Relaxed structures: Im-3m Ta(110) on Pm-3m FeCo(110)

3 cells of Ta(110) on 2 of FeCo(110), with [1-1-1] along [001]; the film is strained by −0.9% and −0.9% in the plane and +1.0% along its normal. The learned potential PET-MAD placed the film on the substrate, for up to three pairs of terminations. DFT then relaxed up to 6 Å on each side of the interface, with the rest of the substrate held and the rest of the film rigid, and the same atoms of each slab alone.

The interface (Co12Fe12Ta15), relaxed in r2SCAN+rVV10:
39
Lattice="2.8279 0 0 0 7.9986 0 0 0 34.56" pbc="T T F"
Co 1.414 0 6.539
Fe 0 2 6.539
Co 1.414 3.999 6.539
Fe 0 5.999 6.539
Fe 0 0 8.539
Co 1.414 2 8.539
Fe 0 3.999 8.539
Co 1.414 5.999 8.539
Co 1.414 0 10.539
Fe 0 2 10.539
Co 1.414 3.999 10.539
Fe 0 5.999 10.539
Fe 0 0 12.537
Co 1.41 1.998 12.538
Fe 0 3.999 12.537
Co 1.418 6.001 12.538
Co 1.414 0 14.537
Fe 2.811 1.996 14.545
Co 1.414 3.999 14.517
Fe 0.016 6.002 14.545
Co 1.352 2 16.53
Fe 0.001 3.999 16.53
Co 1.475 5.998 16.53
Fe 2.828 0 16.561
Ta 1.412 0 18.817
Ta 2.488 2.615 18.79
Ta 0.335 5.384 18.79
Ta 1.411 3.999 21.126
Ta 0.485 1.332 21.172
Ta 2.338 6.667 21.172
Ta 1.411 0 23.48
Ta 2.354 2.666 23.48
Ta 0.469 5.332 23.48
Ta 0.472 1.335 25.861
Ta 1.415 4.002 25.861
Ta 2.357 6.668 25.861
Ta 1.418 0.004 28.092
Ta 2.361 2.67 28.092
Ta 0.475 5.337 28.092

The strained slab of Im-3m Ta(110) alone (Ta15), relaxed in r2SCAN+rVV10:
15
Lattice="2.8279 0 0 0 7.9986 0 0 0 22.4" pbc="T T F"
Ta 2.351 2.664 6.617
Ta 0.466 5.331 6.617
Ta 1.409 7.997 6.617
Ta 0.466 1.331 8.88
Ta 1.409 3.998 8.88
Ta 2.352 6.664 8.88
Ta 2.352 2.664 11.201
Ta 0.466 5.331 11.201
Ta 1.409 7.997 11.201
Ta 0.469 1.333 13.582
Ta 1.412 4 13.582
Ta 2.355 6.666 13.582
Ta 1.416 0.002 15.813
Ta 2.358 2.668 15.813
Ta 0.473 5.335 15.813
